Relaxed structures: Pt7AlGe2

Films of Pt7AlGe2 with (100) faces were cut to different thicknesses. Each has the bulk's composition, and bare surfaces. Indices refer to the conventional cell of the ordered crystal (I4/mmm). The in-plane lattice was held at the bulk's, and all atoms relaxed.

Pt7AlGe2 (I4/mmm), relaxed in r2SCAN+D3(BJ)-ATM:
{"group": "I4/mmm", "cell": {"a": 3.977, "c": 19.892}, "sites": [["Al", "2b", 0, 0, 0.5], ["Ge", "4e", 0, 0, 0.1721], ["Pt", "2a", 0, 0, 0], ["Pt", "4d", 0, 0.5, 0.25], ["Pt", "8g", 0, 0.5, 0.0958]]}

The (100) surface of Pt7AlGe2 (I4/mmm), 4.0 Å film, relaxed in r2SCAN:
20
Lattice="19.9573 0 0 0 3.985 0 0 0 14.9839" pbc="T T F"
Ge 6.326 1.992 6.287
Ge 13.631 1.992 6.287
Pt 7.777 0 6.435
Pt 12.18 0 6.435
Pt 9.979 1.992 6.356
Pt 4.837 0 6.466
Pt 15.121 0 6.466
Pt 1.939 0 6.734
Pt 18.018 0 6.734
Al 0 1.992 7.133
Al 9.979 0 7.851
Pt 8.04 1.992 8.25
Pt 11.917 1.992 8.25
Pt 2.201 1.992 8.549
Pt 5.142 1.992 8.518
Pt 14.815 1.992 8.518
Pt 17.756 1.992 8.549
Pt 0 0 8.627
Ge 3.653 0 8.697
Ge 16.305 0 8.697

The (100) surface of Pt7AlGe2 (I4/mmm), 4.0 Å film, relaxed in PBEsol:
20
Lattice="19.8971 0 0 0 3.9677 0 0 0 14.9839" pbc="T T F"
Ge 6.337 1.984 6.262
Ge 13.56 1.984 6.262
Pt 9.949 1.984 6.42
Pt 4.86 0 6.497
Pt 7.803 0 6.456
Pt 12.094 0 6.456
Pt 15.037 0 6.497
Pt 1.975 0 6.72
Pt 17.922 0 6.72
Al 0 1.984 7.042
Al 9.949 0 7.941
Pt 7.973 1.984 8.264
Pt 11.924 1.984 8.264
Pt 2.146 1.984 8.528
Pt 5.088 1.984 8.486
Pt 14.809 1.984 8.486
Pt 17.751 1.984 8.528
Pt 0 0 8.564
Ge 3.612 0 8.722
Ge 16.285 0 8.722

The (100) surface of Pt7AlGe2 (I4/mmm), 4.0 Å film, relaxed in r2SCAN+D3(BJ)-ATM:
20
Lattice="19.892 0 0 0 3.9771 0 0 0 14.9839" pbc="T T F"
Ge 6.3 1.989 6.288
Ge 13.592 1.989 6.288
Pt 7.75 0 6.439
Pt 12.142 0 6.439
Pt 9.946 1.989 6.355
Pt 4.807 0 6.46
Pt 15.085 0 6.46
Pt 1.926 0 6.726
Pt 17.966 0 6.726
Al 0 1.989 7.122
Al 9.946 0 7.862
Pt 8.02 1.989 8.258
Pt 11.872 1.989 8.258
Pt 2.196 1.989 8.545
Pt 5.139 1.989 8.524
Pt 14.753 1.989 8.524
Pt 17.696 1.989 8.545
Pt 0 0 8.629
Ge 3.646 0 8.696
Ge 16.246 0 8.696

The (100) surface of Pt7AlGe2 (I4/mmm), 6.0 Å film, relaxed in r2SCAN:
30
Lattice="19.9573 0 0 0 3.985 0 0 0 16.9677" pbc="T T F"
Ge 6.54 1.992 6.293
Ge 13.417 1.992 6.293
Pt 1.639 0 6.47
Pt 18.319 0 6.47
Pt 5.184 0 6.625
Pt 14.773 0 6.625
Al 0 1.992 6.63
Pt 8.077 0 6.665
Pt 11.88 0 6.665
Pt 9.979 1.992 6.732
Pt 0 0 8.484
Ge 3.444 0 8.484
Al 9.979 0 8.484
Ge 16.514 0 8.484
Pt 1.983 1.992 8.484
Pt 4.908 1.992 8.484
Pt 7.805 1.992 8.484
Pt 12.152 1.992 8.484
Pt 15.049 1.992 8.484
Pt 17.975 1.992 8.484
Pt 9.979 1.992 10.235
Pt 5.184 0 10.343
Pt 8.077 0 10.303
Pt 11.88 0 10.303
Pt 14.773 0 10.343
Al 0 1.992 10.338
Pt 1.639 0 10.497
Pt 18.319 0 10.497
Ge 6.54 1.992 10.675
Ge 13.417 1.992 10.675

The (100) surface of Pt7AlGe2 (I4/mmm), 6.0 Å film, relaxed in PBEsol:
30
Lattice="19.8971 0 0 0 3.9677 0 0 0 16.9677" pbc="T T F"
Ge 6.533 1.984 6.275
Ge 13.364 1.984 6.275
Pt 1.685 0 6.509
Pt 18.212 0 6.509
Pt 5.178 0 6.633
Pt 14.719 0 6.633
Al 0 1.984 6.631
Pt 8.059 0 6.671
Pt 11.838 0 6.671
Pt 9.949 1.984 6.743
Pt 0 0 8.484
Ge 3.444 0 8.484
Al 9.949 0 8.484
Ge 16.454 0 8.484
Pt 1.972 1.984 8.484
Pt 4.916 1.984 8.484
Pt 7.779 1.984 8.484
Pt 12.118 1.984 8.484
Pt 14.981 1.984 8.484
Pt 17.925 1.984 8.484
Pt 9.949 1.984 10.225
Pt 5.178 0 10.334
Pt 8.059 0 10.296
Pt 11.838 0 10.296
Pt 14.719 0 10.334
Al 0 1.984 10.337
Pt 1.685 0 10.458
Pt 18.212 0 10.458
Ge 6.533 1.984 10.693
Ge 13.364 1.984 10.693

The (100) surface of Pt7AlGe2 (I4/mmm), 6.0 Å film, relaxed in r2SCAN+D3(BJ)-ATM:
30
Lattice="19.892 0 0 0 3.9771 0 0 0 16.9677" pbc="T T F"
Ge 6.512 1.989 6.293
Ge 13.38 1.989 6.293
Pt 1.648 0 6.474
Pt 18.244 0 6.474
Pt 5.151 0 6.619
Pt 14.741 0 6.619
Al 0 1.989 6.633
Pt 8.045 0 6.667
Pt 11.847 0 6.667
Pt 9.946 1.989 6.736
Pt 0 0 8.484
Ge 3.43 0 8.484
Al 9.946 0 8.484
Ge 16.462 0 8.484
Pt 1.975 1.989 8.484
Pt 4.893 1.989 8.484
Pt 7.775 1.989 8.484
Pt 12.117 1.989 8.484
Pt 14.999 1.989 8.484
Pt 17.917 1.989 8.484
Pt 9.946 1.989 10.232
Pt 5.151 0 10.349
Pt 8.045 0 10.301
Pt 11.847 0 10.301
Pt 14.741 0 10.349
Al 0 1.989 10.334
Pt 1.648 0 10.494
Pt 18.244 0 10.494
Ge 6.512 1.989 10.675
Ge 13.38 1.989 10.675

The (100) surface of Pt7AlGe2 (I4/mmm), 7.9 Å film, relaxed in r2SCAN:
40
Lattice="19.9573 0 0 0 3.985 0 0 0 18.9516" pbc="T T F"
Ge 6.616 1.992 6.14
Ge 13.341 1.992 6.14
Pt 8.097 0 6.543
Pt 11.86 0 6.543
Pt 5.295 0 6.598
Pt 14.662 0 6.598
Pt 1.501 0 6.689
Pt 18.456 0 6.689
Pt 9.979 1.992 6.679
Al 0 1.992 6.927
Ge 3.481 0 8.254
Al 9.979 0 8.329
Ge 16.476 0 8.254
Pt 7.757 1.992 8.415
Pt 12.2 1.992 8.415
Pt 4.972 1.992 8.495
Pt 14.985 1.992 8.495
Pt 1.98 1.992 8.679
Pt 17.977 1.992 8.679
Pt 0 0 8.95
Pt 9.979 1.992 10.001
Pt 7.998 0 10.272
Pt 11.959 0 10.272
Pt 2.222 0 10.536
Pt 5.006 0 10.457
Pt 14.951 0 10.457
Pt 17.736 0 10.536
Al 0 1.992 10.623
Ge 6.498 1.992 10.697
Ge 13.46 1.992 10.697
Al 9.979 0 12.024
Pt 0 0 12.273
Pt 8.478 1.992 12.263
Pt 11.479 1.992 12.263
Pt 1.882 1.992 12.409
Pt 4.683 1.992 12.353
Pt 15.274 1.992 12.353
Pt 18.076 1.992 12.409
Ge 3.362 0 12.812
Ge 16.595 0 12.812

The (100) surface of Pt7AlGe2 (I4/mmm), 7.9 Å film, relaxed in PBEsol:
40
Lattice="19.8971 0 0 0 3.9677 0 0 0 18.9516" pbc="T T F"
Ge 6.63 1.984 6.117
Ge 13.267 1.984 6.117
Pt 5.328 0 6.636
Pt 8.101 0 6.551
Pt 11.797 0 6.551
Pt 14.569 0 6.636
Pt 1.499 0 6.711
Pt 18.398 0 6.711
Pt 9.949 1.984 6.692
Al 0 1.984 6.921
Ge 3.478 0 8.245
Ge 16.419 0 8.245
Al 9.949 0 8.357
Pt 7.732 1.984 8.416
Pt 12.165 1.984 8.416
Pt 4.973 1.984 8.505
Pt 14.924 1.984 8.505
Pt 1.979 1.984 8.687
Pt 17.918 1.984 8.687
Pt 0 0 8.954
Pt 9.949 1.984 9.997
Pt 7.97 0 10.265
Pt 11.927 0 10.265
Pt 4.976 0 10.447
Pt 14.921 0 10.447
Pt 2.217 0 10.536
Pt 17.681 0 10.536
Al 0 1.984 10.595
Ge 6.47 1.984 10.706
Ge 13.427 1.984 10.706
Al 9.949 0 12.03
Pt 8.45 1.984 12.24
Pt 11.447 1.984 12.24
Pt 0 0 12.259
Pt 4.62 1.984 12.315
Pt 15.277 1.984 12.315
Pt 1.848 1.984 12.401
Pt 18.049 1.984 12.401
Ge 3.318 0 12.835
Ge 16.579 0 12.835

The (100) surface of Pt7AlGe2 (I4/mmm), 7.9 Å film, relaxed in r2SCAN+D3(BJ)-ATM:
40
Lattice="19.892 0 0 0 3.9771 0 0 0 18.9516" pbc="T T F"
Ge 6.584 1.989 6.138
Ge 13.308 1.989 6.138
Pt 8.065 0 6.542
Pt 11.827 0 6.542
Pt 5.263 0 6.597
Pt 14.629 0 6.597
Pt 1.504 0 6.694
Pt 18.388 0 6.694
Pt 9.946 1.989 6.674
Al 0 1.989 6.938
Ge 3.467 0 8.268
Al 9.946 0 8.326
Ge 16.425 0 8.268
Pt 7.733 1.989 8.408
Pt 12.159 1.989 8.408
Pt 4.955 1.989 8.497
Pt 14.937 1.989 8.497
Pt 1.973 1.989 8.691
Pt 17.919 1.989 8.691
Pt 0 0 8.952
Pt 9.946 1.989 10
Pt 7.973 0 10.261
Pt 11.919 0 10.261
Pt 2.213 0 10.544
Pt 4.991 0 10.455
Pt 14.901 0 10.455
Pt 17.679 0 10.544
Al 0 1.989 10.625
Ge 6.479 1.989 10.684
Ge 13.413 1.989 10.684
Al 9.946 0 12.014
Pt 0 0 12.277
Pt 8.442 1.989 12.258
Pt 11.45 1.989 12.258
Pt 1.881 1.989 12.41
Pt 4.683 1.989 12.354
Pt 15.209 1.989 12.354
Pt 18.011 1.989 12.41
Ge 3.362 0 12.813
Ge 16.53 0 12.813
